Relaxed structures from a DFT study of Ni at the Σ5 (210)[001] symmetric tilt grain boundary in fcc Rh

They can include metastable forms and reference structures, such as a clean host or a free molecule. Learned potentials proposed many of the starting structures, and made any amorphous part.

A periodic cell (NiRh150), relaxed in r2SCAN with the first 25 atoms held:
151
Lattice="9.5015 -4.2492 0 0 8.4984 0 0 0 26.248" pbc="T T T"
Rh 6.651 -1.635 1.146
Rh 0.95 2.614 1.146
Rh 4.751 2.614 1.146
Rh 8.551 2.614 1.146
Rh 2.85 6.863 1.146
Rh 8.551 -3.368 1.787
Rh 2.85 0.881 1.787
Rh 6.651 0.881 1.787
Rh 0.95 5.13 1.787
Rh 4.751 5.13 1.787
Rh 8.551 -3.421 24.378
Rh 2.85 0.828 24.378
Rh 6.651 0.828 24.378
Rh 0.95 5.077 24.378
Rh 4.751 5.077 24.378
Rh 6.651 -1.704 25.025
Rh 0.95 2.545 25.025
Rh 4.751 2.545 25.025
Rh 8.551 2.545 25.025
Rh 2.85 6.794 25.025
Rh 0.95 0.021 26.214
Rh 4.751 0.021 26.214
Rh 8.551 0.021 26.214
Rh 2.85 4.27 26.214
Rh 6.651 4.27 26.214
Rh 4.75 -0.819 2.685
Rh 8.552 -0.82 2.686
Rh 2.852 3.43 2.685
Rh 6.651 3.433 2.684
Rh 0.951 7.683 2.684
Rh 6.649 -2.543 3.57
Rh 0.951 1.706 3.571
Rh 4.751 1.707 3.567
Rh 8.551 1.711 3.557
Rh 2.849 5.957 3.567
Rh 2.851 0.023 4.369
Rh 6.65 0.023 4.361
Rh 0.95 4.272 4.361
Rh 4.749 4.273 4.369
Rh 8.551 4.273 4.368
Rh 4.748 -1.683 5.234
Rh 8.55 -1.684 5.233
Rh 2.852 2.566 5.234
Rh 6.65 2.57 5.229
Rh 0.949 6.82 5.229
Rh 0.951 0.87 6.112
Rh 4.755 0.871 6.103
Rh 8.552 0.883 6.075
Rh 2.847 5.121 6.103
Rh 6.651 5.12 6.112
Rh 2.849 -0.817 6.898
Rh 6.654 -0.817 6.884
Rh 0.946 3.432 6.884
Rh 4.751 3.432 6.898
Rh 8.551 3.431 6.899
Rh 8.552 -2.523 7.777
Rh 2.856 1.728 7.775
Rh 6.654 1.739 7.768
Rh 0.948 5.988 7.768
Rh 4.746 5.978 7.775
Rh 4.76 0.026 8.625
Rh 8.552 0.046 8.584
Rh 2.842 4.275 8.625
Rh 0.948 0.028 8.65
Rh 6.653 4.277 8.65
Rh 6.64 -1.657 9.419
Rh 0.961 2.592 9.418
Rh 4.753 2.589 9.443
Rh 8.551 2.594 9.447
Rh 2.848 6.838 9.443
Rh 8.551 -3.393 10.345
Rh 2.874 0.855 10.311
Rh 6.644 0.873 10.314
Rh 0.957 5.123 10.314
Rh 4.726 5.104 10.311
Rh 8.552 -0.78 11.03
Rh 4.737 -0.837 11.226
Rh 2.864 3.413 11.226
Rh 6.645 3.407 11.24
Rh 0.956 7.657 11.24
Rh 6.568 -2.569 11.865
Rh 1.032 1.68 11.865
Rh 4.755 1.69 11.895
Rh 8.551 1.683 11.892
Rh 2.846 5.939 11.896
Ni 8.55 -1.852 13.074
Rh 2.856 -0.02 13.088
Rh 6.64 -0.027 13.082
Rh 8.553 4.129 13.102
Rh 0.963 4.222 13.083
Rh 4.747 4.228 13.088
Rh 6.589 -2.625 14.303
Rh 1.011 1.625 14.303
Rh 4.755 1.633 14.275
Rh 8.551 1.629 14.277
Rh 2.845 5.882 14.275
Rh 4.741 -0.885 14.935
Rh 2.861 3.364 14.935
Rh 6.644 3.358 14.93
Rh 0.959 7.607 14.93
Rh 8.553 -0.831 15.143
Rh 8.551 -3.446 15.828
Rh 2.871 0.807 15.849
Rh 4.73 5.056 15.849
Rh 6.644 0.823 15.85
Rh 0.957 5.073 15.851
Rh 6.639 -1.711 16.746
Rh 0.962 2.538 16.746
Rh 4.751 2.536 16.72
Rh 8.551 2.539 16.718
Rh 2.849 6.785 16.72
Rh 0.95 -0.027 17.517
Rh 4.758 -0.027 17.538
Rh 2.844 4.222 17.537
Rh 6.651 4.222 17.517
Rh 8.552 -0.008 17.585
Rh 8.551 -2.578 18.391
Rh 2.855 1.674 18.39
Rh 6.653 1.684 18.399
Rh 0.948 5.934 18.399
Rh 4.746 5.924 18.391
Rh 2.851 -0.874 19.266
Rh 6.654 -0.873 19.281
Rh 0.947 3.376 19.28
Rh 4.75 3.375 19.266
Rh 8.551 3.374 19.267
Rh 0.951 0.812 20.052
Rh 4.755 0.813 20.059
Rh 8.552 0.825 20.089
Rh 2.847 5.062 20.059
Rh 6.651 5.061 20.052
Rh 4.749 -1.739 20.933
Rh 8.552 -1.739 20.936
Rh 2.853 2.51 20.933
Rh 6.651 2.514 20.938
Rh 0.951 6.764 20.938
Rh 2.852 -0.035 21.798
Rh 6.651 -0.035 21.807
Rh 0.95 4.214 21.807
Rh 4.749 4.215 21.798
Rh 8.551 4.215 21.799
Rh 6.65 -2.601 22.593
Rh 0.952 1.648 22.593
Rh 4.752 1.649 22.596
Rh 8.552 1.653 22.606
Rh 2.85 5.898 22.595
Rh 4.75 -0.873 23.483
Rh 8.552 -0.874 23.482
Rh 2.852 3.376 23.482
Rh 6.651 3.379 23.483
Rh 0.951 7.628 23.484

A periodic cell (NiRh149, net moment 2 μB), relaxed in r2SCAN with the first 25 atoms held:
150
Lattice="9.5015 -4.2492 0 0 8.4984 0 0 0 26.248" pbc="T T T"
Rh 6.651 -1.635 1.146
Rh 0.95 2.614 1.146
Rh 4.751 2.614 1.146
Rh 8.551 2.614 1.146
Rh 2.85 6.863 1.146
Rh 8.551 -3.368 1.787
Rh 2.85 0.881 1.787
Rh 6.651 0.881 1.787
Rh 0.95 5.13 1.787
Rh 4.751 5.13 1.787
Rh 8.551 -3.421 24.378
Rh 2.85 0.828 24.378
Rh 6.651 0.828 24.378
Rh 0.95 5.077 24.378
Rh 4.751 5.077 24.378
Rh 6.651 -1.704 25.025
Rh 0.95 2.545 25.025
Rh 4.751 2.545 25.025
Rh 8.551 2.545 25.025
Rh 2.85 6.794 25.025
Rh 0.95 0.021 26.214
Rh 4.751 0.021 26.214
Rh 8.551 0.021 26.214
Rh 2.85 4.27 26.214
Rh 6.651 4.27 26.214
Rh 4.751 -0.816 2.696
Rh 8.552 -0.817 2.698
Rh 2.85 3.433 2.698
Rh 6.651 3.433 2.696
Rh 0.95 7.682 2.696
Rh 6.651 -2.536 3.583
Rh 0.95 1.713 3.584
Rh 4.75 1.713 3.583
Rh 8.551 1.712 3.583
Rh 2.85 5.962 3.583
Rh 2.85 0.03 4.383
Rh 6.65 0.029 4.384
Rh 0.95 4.278 4.387
Rh 4.751 4.279 4.384
Rh 8.552 4.279 4.383
Rh 4.75 -1.674 5.254
Rh 8.551 -1.674 5.256
Rh 2.849 2.575 5.256
Rh 6.651 2.575 5.254
Rh 0.95 6.824 5.254
Rh 0.95 0.882 6.136
Rh 4.75 0.883 6.136
Rh 8.552 0.88 6.137
Rh 2.851 5.13 6.137
Rh 6.652 5.132 6.136
Rh 2.85 -0.806 6.92
Rh 6.65 -0.806 6.923
Rh 0.95 3.44 6.933
Rh 4.752 3.443 6.923
Rh 8.552 3.443 6.92
Rh 8.553 -2.503 7.812
Rh 2.85 1.746 7.812
Rh 6.652 1.747 7.804
Rh 0.951 5.995 7.804
Rh 4.751 5.996 7.804
Rh 0.95 0.045 8.678
Rh 4.746 0.047 8.677
Rh 8.552 0.041 8.68
Rh 2.85 4.29 8.68
Rh 6.657 4.296 8.677
Rh 6.649 -1.637 9.472
Rh 0.951 2.604 9.497
Rh 4.753 2.612 9.472
Rh 8.553 2.612 9.468
Rh 2.849 6.861 9.468
Rh 8.562 -3.363 10.379
Rh 2.839 0.886 10.378
Rh 6.651 0.887 10.358
Rh 0.95 5.133 10.357
Rh 4.75 5.136 10.357
Rh 4.747 -0.813 11.269
Rh 8.554 -0.816 11.281
Rh 2.848 3.434 11.281
Rh 6.655 3.436 11.269
Rh 0.95 7.688 11.277
Rh 6.647 -2.527 11.906
Rh 4.754 1.722 11.906
Rh 8.555 1.721 11.907
Rh 2.848 5.971 11.907
Rh 0.951 1.708 11.979
Rh 2.835 0.011 13.089
Rh 6.647 -0.008 13.09
Rh 0.951 4.22 13.099
Rh 4.757 4.241 13.09
Rh 8.569 4.26 13.089
Rh 6.655 -2.607 14.272
Rh 4.746 1.642 14.272
Rh 8.552 1.643 14.268
Ni 0.949 1.665 14.31
Rh 2.849 5.892 14.268
Rh 4.747 -0.873 14.9
Rh 8.561 -0.885 14.894
Rh 2.842 3.364 14.895
Rh 6.657 3.376 14.9
Rh 0.951 7.643 14.901
Rh 8.565 -3.423 15.79
Rh 2.836 0.826 15.79
Rh 6.653 0.82 15.808
Rh 0.95 5.069 15.805
Rh 4.748 5.069 15.808
Rh 6.649 -1.708 16.694
Rh 0.95 2.537 16.672
Rh 4.753 2.541 16.694
Rh 8.554 2.548 16.692
Rh 2.848 6.797 16.692
Rh 0.951 -0.017 17.484
Rh 4.748 -0.019 17.493
Rh 8.553 -0.025 17.487
Rh 2.85 4.224 17.487
Rh 6.655 4.23 17.493
Rh 8.553 -2.567 18.355
Rh 2.849 1.683 18.355
Rh 6.653 1.682 18.364
Rh 0.95 5.931 18.362
Rh 4.749 5.932 18.364
Rh 2.849 -0.871 19.243
Rh 6.646 -0.871 19.237
Rh 0.95 3.376 19.236
Rh 4.755 3.378 19.237
Rh 8.553 3.379 19.243
Rh 0.951 0.818 20.027
Rh 4.75 0.817 20.03
Rh 8.55 0.814 20.027
Rh 2.852 5.064 20.027
Rh 6.652 5.067 20.031
Rh 4.75 -1.735 20.915
Rh 8.551 -1.735 20.912
Rh 2.851 2.514 20.912
Rh 6.652 2.514 20.915
Rh 0.951 6.764 20.913
Rh 2.85 -0.032 21.784
Rh 6.651 -0.033 21.782
Rh 0.95 4.214 21.777
Rh 4.751 4.216 21.782
Rh 8.552 4.217 21.784
Rh 6.651 -2.598 22.581
Rh 0.951 1.65 22.582
Rh 8.552 1.65 22.58
Rh 4.751 1.651 22.581
Rh 2.85 5.899 22.58
Rh 4.751 -0.872 23.471
Rh 8.552 -0.873 23.469
Rh 2.851 3.376 23.47
Rh 6.652 3.377 23.47
Rh 0.951 7.625 23.471

A periodic cell (NiRh149, net moment 2 μB), relaxed in r2SCAN with the first 25 atoms held:
150
Lattice="9.5015 -4.2492 0 0 8.4984 0 0 0 26.248" pbc="T T T"
Rh 6.651 -1.635 1.146
Rh 0.95 2.614 1.146
Rh 4.751 2.614 1.146
Rh 8.551 2.614 1.146
Rh 2.85 6.863 1.146
Rh 8.551 -3.368 1.787
Rh 2.85 0.881 1.787
Rh 6.651 0.881 1.787
Rh 0.95 5.13 1.787
Rh 4.751 5.13 1.787
Rh 8.551 -3.421 24.378
Rh 2.85 0.828 24.378
Rh 6.651 0.828 24.378
Rh 0.95 5.077 24.378
Rh 4.751 5.077 24.378
Rh 6.651 -1.704 25.025
Rh 0.95 2.545 25.025
Rh 4.751 2.545 25.025
Rh 8.551 2.545 25.025
Rh 2.85 6.794 25.025
Rh 0.95 0.021 26.214
Rh 4.751 0.021 26.214
Rh 8.551 0.021 26.214
Rh 2.85 4.27 26.214
Rh 6.651 4.27 26.214
Rh 4.751 -0.817 2.696
Rh 8.552 -0.818 2.697
Rh 2.851 3.431 2.697
Rh 6.652 3.432 2.696
Rh 0.95 7.68 2.696
Rh 6.651 -2.539 3.582
Rh 0.95 1.709 3.581
Rh 4.751 1.711 3.582
Rh 8.552 1.709 3.582
Rh 2.85 5.959 3.582
Rh 2.85 0.027 4.383
Rh 6.65 0.026 4.385
Rh 0.95 4.273 4.389
Rh 4.751 4.275 4.385
Rh 8.552 4.276 4.383
Rh 4.749 -1.678 5.252
Rh 8.55 -1.679 5.256
Rh 2.85 2.571 5.256
Rh 6.652 2.571 5.252
Rh 0.95 6.821 5.254
Rh 0.951 0.877 6.136
Rh 4.75 0.877 6.132
Rh 8.551 0.874 6.136
Rh 2.852 5.123 6.136
Rh 6.652 5.126 6.132
Rh 2.849 -0.812 6.921
Rh 6.646 -0.813 6.927
Rh 0.95 3.434 6.929
Rh 4.755 3.437 6.927
Rh 8.553 3.437 6.921
Rh 8.554 -2.51 7.812
Rh 2.849 1.739 7.812
Rh 6.654 1.738 7.802
Rh 0.951 5.988 7.804
Rh 4.749 5.987 7.801
Rh 0.95 0.04 8.682
Rh 4.747 0.036 8.671
Rh 8.553 0.031 8.678
Rh 2.849 4.28 8.678
Rh 6.655 4.286 8.671
Rh 6.648 -1.652 9.47
Rh 0.95 2.593 9.494
Rh 4.754 2.597 9.469
Rh 8.554 2.604 9.47
Rh 2.848 6.853 9.47
Rh 8.563 -3.372 10.377
Rh 2.838 0.878 10.377
Rh 6.653 0.873 10.357
Rh 0.95 5.122 10.363
Rh 4.749 5.122 10.356
Rh 4.747 -0.823 11.263
Rh 8.558 -0.835 11.268
Rh 2.845 3.414 11.268
Rh 6.655 3.426 11.263
Rh 0.95 7.691 11.262
Rh 6.654 -2.544 11.9
Ni 0.951 1.725 11.86
Rh 4.748 1.705 11.899
Rh 8.551 1.705 11.902
Rh 2.852 5.954 11.902
Rh 2.843 0.002 13.087
Rh 6.647 -0.009 13.089
Rh 0.952 4.205 13.078
Rh 4.757 4.24 13.089
Rh 8.56 4.252 13.087
Rh 0.949 1.657 14.19
Rh 6.647 -2.589 14.266
Rh 4.753 1.66 14.266
Rh 8.554 1.657 14.264
Rh 2.846 5.907 14.264
Rh 4.747 -0.863 14.897
Rh 8.555 -0.865 14.884
Rh 2.848 3.384 14.884
Rh 6.656 3.386 14.898
Rh 0.951 7.64 14.886
Rh 8.563 -3.414 15.788
Rh 2.837 0.835 15.788
Rh 6.651 0.834 15.809
Rh 0.95 5.081 15.808
Rh 4.75 5.083 15.809
Rh 6.649 -1.693 16.693
Rh 0.95 2.548 16.67
Rh 4.752 2.557 16.693
Rh 8.553 2.556 16.695
Rh 2.848 6.805 16.695
Rh 0.95 -0.011 17.487
Rh 4.745 -0.009 17.489
Rh 8.552 -0.015 17.486
Rh 2.85 4.234 17.486
Rh 6.657 4.24 17.489
Rh 8.553 -2.559 18.356
Rh 2.849 1.69 18.356
Rh 6.652 1.691 18.362
Rh 0.95 5.939 18.362
Rh 4.75 5.94 18.362
Rh 2.85 -0.864 19.244
Rh 6.65 -0.864 19.242
Rh 0.95 3.382 19.233
Rh 4.752 3.385 19.242
Rh 8.552 3.385 19.244
Rh 0.95 0.822 20.027
Rh 4.75 0.823 20.028
Rh 8.551 0.821 20.027
Rh 2.851 5.07 20.027
Rh 6.652 5.072 20.028
Rh 4.751 -1.73 20.914
Rh 8.552 -1.731 20.912
Rh 2.85 2.518 20.912
Rh 6.651 2.519 20.914
Rh 0.95 6.767 20.914
Rh 2.85 -0.029 21.784
Rh 6.65 -0.029 21.784
Rh 0.95 4.219 21.78
Rh 4.751 4.22 21.784
Rh 8.552 4.22 21.784
Rh 6.651 -2.596 22.58
Rh 0.95 1.654 22.579
Rh 4.751 1.654 22.58
Rh 8.552 1.653 22.58
Rh 2.851 5.902 22.58
Rh 4.751 -0.871 23.471
Rh 8.552 -0.872 23.469
Rh 2.851 3.378 23.47
Rh 6.652 3.378 23.471
Rh 0.95 7.627 23.471

A periodic cell (NiRh149, net moment 2 μB), relaxed in r2SCAN with the first 25 atoms held:
150
Lattice="9.5015 -4.2492 0 0 8.4984 0 0 0 26.248" pbc="T T T"
Rh 6.651 -1.635 1.146
Rh 0.95 2.614 1.146
Rh 4.751 2.614 1.146
Rh 8.551 2.614 1.146
Rh 2.85 6.863 1.146
Rh 8.551 -3.368 1.787
Rh 2.85 0.881 1.787
Rh 6.651 0.881 1.787
Rh 0.95 5.13 1.787
Rh 4.751 5.13 1.787
Rh 8.551 -3.421 24.378
Rh 2.85 0.828 24.378
Rh 6.651 0.828 24.378
Rh 0.95 5.077 24.378
Rh 4.751 5.077 24.378
Rh 6.651 -1.704 25.025
Rh 0.95 2.545 25.025
Rh 4.751 2.545 25.025
Rh 8.551 2.545 25.025
Rh 2.85 6.794 25.025
Rh 0.95 0.021 26.214
Rh 4.751 0.021 26.214
Rh 8.551 0.021 26.214
Rh 2.85 4.27 26.214
Rh 6.651 4.27 26.214
Rh 4.751 -0.815 2.693
Rh 8.551 -0.816 2.695
Rh 2.851 3.433 2.695
Rh 6.651 3.434 2.693
Rh 0.95 7.684 2.695
Rh 6.651 -2.536 3.579
Rh 0.95 1.714 3.582
Rh 4.75 1.713 3.579
Rh 8.55 1.712 3.58
Rh 2.852 5.961 3.58
Rh 2.849 0.03 4.381
Rh 6.647 0.029 4.386
Rh 0.95 4.278 4.384
Rh 4.753 4.278 4.386
Rh 8.552 4.279 4.381
Rh 4.748 -1.675 5.248
Rh 6.652 2.574 5.248
Rh 8.552 -1.674 5.254
Rh 2.849 2.576 5.254
Rh 0.949 6.823 5.251
Rh 0.95 0.885 6.136
Rh 4.747 0.881 6.129
Rh 8.552 0.876 6.132
Rh 2.85 5.126 6.132
Rh 6.655 5.13 6.129
Rh 2.849 -0.808 6.917
Rh 6.648 -0.812 6.917
Rh 0.95 3.442 6.937
Rh 4.753 3.437 6.916
Rh 8.552 3.441 6.916
Rh 8.564 -2.499 7.809
Rh 6.654 1.743 7.797
Rh 2.838 1.75 7.809
Rh 0.951 5.993 7.802
Rh 4.749 5.992 7.797
Rh 4.748 0.044 8.665
Rh 8.562 0.03 8.671
Rh 0.95 0.057 8.67
Rh 2.84 4.279 8.671
Rh 6.654 4.293 8.665
Ni 0.95 2.61 9.443
Rh 6.655 -1.639 9.457
Rh 4.747 2.61 9.457
Rh 8.552 2.61 9.461
Rh 2.85 6.859 9.461
Rh 8.56 -3.353 10.343
Rh 2.841 0.896 10.343
Rh 6.652 0.881 10.347
Rh 0.95 5.116 10.344
Rh 4.749 5.131 10.347
Rh 8.562 -0.825 11.24
Rh 2.84 3.425 11.24
Rh 4.745 -0.814 11.251
Rh 6.656 3.435 11.251
Rh 0.95 7.688 11.25
Rh 6.647 -2.53 11.896
Rh 0.951 1.744 11.859
Rh 4.756 1.72 11.896
Rh 8.553 1.709 11.892
Rh 2.849 5.958 11.892
Rh 2.856 -0.018 13.092
Rh 6.661 -0.011 13.08
Rh 0.951 4.24 13.08
Rh 4.743 4.238 13.081
Rh 8.549 4.231 13.092
Rh 0.95 1.641 14.242
Rh 6.65 -2.609 14.263
Rh 4.751 1.64 14.263
Rh 8.552 1.646 14.264
Rh 2.849 5.895 14.264
Rh 4.754 -0.876 14.9
Rh 8.552 -0.876 14.897
Rh 2.852 3.374 14.897
Rh 6.65 3.373 14.9
Rh 0.951 7.624 14.901
Rh 8.552 -3.427 15.805
Rh 2.849 0.822 15.805
Rh 6.652 0.823 15.811
Rh 0.95 5.072 15.81
Rh 4.749 5.072 15.811
Rh 6.651 -1.704 16.695
Rh 0.95 2.54 16.682
Rh 4.751 2.545 16.695
Rh 8.551 2.545 16.697
Rh 2.85 6.794 16.697
Rh 0.951 -0.021 17.494
Rh 4.751 -0.021 17.495
Rh 8.553 -0.023 17.493
Rh 2.85 4.227 17.493
Rh 6.652 4.229 17.494
Rh 8.552 -2.567 18.363
Rh 2.849 1.682 18.363
Rh 6.651 1.682 18.365
Rh 0.95 5.931 18.365
Rh 4.75 5.932 18.365
Rh 2.85 -0.872 19.246
Rh 6.651 -0.872 19.245
Rh 0.95 3.376 19.243
Rh 4.751 3.377 19.244
Rh 8.552 3.377 19.246
Rh 0.95 0.816 20.031
Rh 4.751 0.816 20.032
Rh 8.552 0.815 20.031
Rh 2.851 5.064 20.031
Rh 6.652 5.066 20.031
Rh 4.751 -1.736 20.916
Rh 8.552 -1.736 20.915
Rh 2.851 2.514 20.915
Rh 6.651 2.514 20.916
Rh 0.951 6.763 20.916
Rh 2.85 -0.033 21.786
Rh 6.651 -0.033 21.785
Rh 0.95 4.216 21.785
Rh 4.751 4.216 21.785
Rh 8.551 4.216 21.786
Rh 6.651 -2.599 22.582
Rh 0.951 1.651 22.582
Rh 4.751 1.65 22.582
Rh 8.552 1.65 22.582
Rh 2.851 5.899 22.582
Rh 4.751 -0.873 23.472
Rh 8.552 -0.873 23.472
Rh 2.851 3.376 23.472
Rh 6.651 3.376 23.472
Rh 0.95 7.626 23.472

A periodic cell (NiRh149, net moment 2 μB), relaxed in r2SCAN with the first 25 atoms held:
150
Lattice="9.5015 -4.2492 0 0 8.4984 0 0 0 26.248" pbc="T T T"
Rh 6.651 -1.635 1.146
Rh 0.95 2.614 1.146
Rh 4.751 2.614 1.146
Rh 8.551 2.614 1.146
Rh 2.85 6.863 1.146
Rh 8.551 -3.368 1.787
Rh 2.85 0.881 1.787
Rh 6.651 0.881 1.787
Rh 0.95 5.13 1.787
Rh 4.751 5.13 1.787
Rh 8.551 -3.421 24.378
Rh 2.85 0.828 24.378
Rh 6.651 0.828 24.378
Rh 0.95 5.077 24.378
Rh 4.751 5.077 24.378
Rh 6.651 -1.704 25.025
Rh 0.95 2.545 25.025
Rh 4.751 2.545 25.025
Rh 8.551 2.545 25.025
Rh 2.85 6.794 25.025
Rh 0.95 0.021 26.214
Rh 4.751 0.021 26.214
Rh 8.551 0.021 26.214
Rh 2.85 4.27 26.214
Rh 6.651 4.27 26.214
Rh 4.751 -0.819 2.695
Rh 8.551 -0.819 2.695
Rh 2.851 3.43 2.695
Rh 6.651 3.43 2.696
Rh 0.95 7.68 2.695
Rh 6.651 -2.541 3.581
Rh 0.95 1.708 3.58
Rh 4.751 1.708 3.58
Rh 8.551 1.708 3.581
Rh 2.85 5.957 3.581
Rh 2.85 0.024 4.381
Rh 6.65 0.024 4.382
Rh 0.95 4.273 4.382
Rh 4.751 4.273 4.382
Rh 8.551 4.273 4.381
Rh 4.75 -1.681 5.251
Rh 8.551 -1.681 5.252
Rh 2.85 2.568 5.252
Rh 6.651 2.568 5.251
Rh 0.949 6.817 5.251
Rh 0.95 0.873 6.132
Rh 4.751 0.873 6.131
Rh 8.552 0.872 6.132
Rh 2.85 5.121 6.132
Rh 6.652 5.122 6.131
Rh 2.85 -0.817 6.918
Rh 6.651 -0.817 6.92
Rh 0.95 3.431 6.921
Rh 4.751 3.432 6.92
Rh 8.551 3.432 6.918
Rh 8.553 -2.515 7.803
Rh 2.85 1.734 7.803
Rh 6.652 1.734 7.801
Rh 0.951 5.983 7.801
Rh 4.751 5.984 7.801
Rh 0.95 0.03 8.671
Rh 4.751 0.031 8.671
Rh 8.553 0.029 8.672
Rh 2.849 4.278 8.672
Rh 6.652 4.28 8.671
Rh 6.651 -1.654 9.469
Rh 0.95 2.591 9.482
Rh 4.751 2.595 9.469
Rh 8.552 2.595 9.467
Rh 2.851 6.845 9.467
Rh 8.552 -3.38 10.36
Rh 2.849 0.869 10.36
Rh 6.652 0.87 10.355
Rh 0.95 5.119 10.356
Rh 4.749 5.12 10.355
Rh 4.752 -0.832 11.265
Rh 8.551 -0.832 11.267
Rh 2.851 3.418 11.267
Rh 6.649 3.417 11.265
Rh 0.95 7.667 11.264
Rh 6.65 -2.556 11.906
Rh 0.95 1.69 11.924
Rh 4.752 1.694 11.906
Rh 8.553 1.699 11.906
Rh 2.85 5.948 11.906
Rh 2.854 -0.012 13.086
Rh 6.66 -0.014 13.096
Rh 0.951 4.236 13.095
Rh 4.744 4.236 13.097
Rh 8.55 4.237 13.085
Rh 6.646 -2.584 14.275
Rh 0.95 1.694 14.31
Rh 4.754 1.665 14.275
Rh 8.552 1.656 14.277
Rh 2.848 5.905 14.277
Rh 4.746 -0.859 14.914
Rh 8.562 -0.868 14.925
Rh 2.841 3.382 14.925
Rh 6.657 3.39 14.914
Rh 0.951 7.645 14.914
Rh 8.56 -3.401 15.823
Rh 2.841 0.849 15.823
Rh 6.652 0.834 15.819
Rh 0.95 5.069 15.822
Rh 4.749 5.084 15.819
Rh 6.655 -1.69 16.708
Ni 0.95 2.56 16.722
Rh 4.746 2.559 16.708
Rh 8.552 2.559 16.703
Rh 2.849 6.809 16.703
Rh 0.95 0.005 17.495
Rh 4.748 -0.008 17.5
Rh 8.563 -0.021 17.495
Rh 2.84 4.228 17.495
Rh 6.654 4.242 17.5
Rh 8.564 -2.552 18.357
Rh 2.837 1.698 18.358
Rh 6.654 1.69 18.369
Rh 0.95 5.94 18.365
Rh 4.748 5.94 18.369
Rh 2.849 -0.863 19.248
Rh 6.648 -0.867 19.248
Rh 0.95 3.387 19.228
Rh 4.753 3.382 19.248
Rh 8.552 3.386 19.248
Rh 0.951 0.828 20.028
Rh 4.747 0.825 20.034
Rh 8.552 0.82 20.032
Rh 2.85 5.069 20.031
Rh 6.655 5.074 20.034
Rh 4.749 -1.73 20.92
Rh 8.552 -1.728 20.914
Rh 2.85 2.521 20.914
Rh 6.653 2.519 20.92
Rh 0.95 6.769 20.917
Rh 2.849 -0.027 21.786
Rh 6.648 -0.028 21.782
Rh 0.95 4.221 21.783
Rh 4.753 4.221 21.782
Rh 8.552 4.222 21.786
Rh 6.652 -2.594 22.583
Rh 0.95 1.656 22.581
Rh 4.751 1.655 22.584
Rh 8.551 1.654 22.583
Rh 2.852 5.903 22.583
Rh 4.751 -0.87 23.474
Rh 8.551 -0.87 23.472
Rh 2.852 3.379 23.472
Rh 6.651 3.38 23.474
Rh 0.951 7.63 23.473
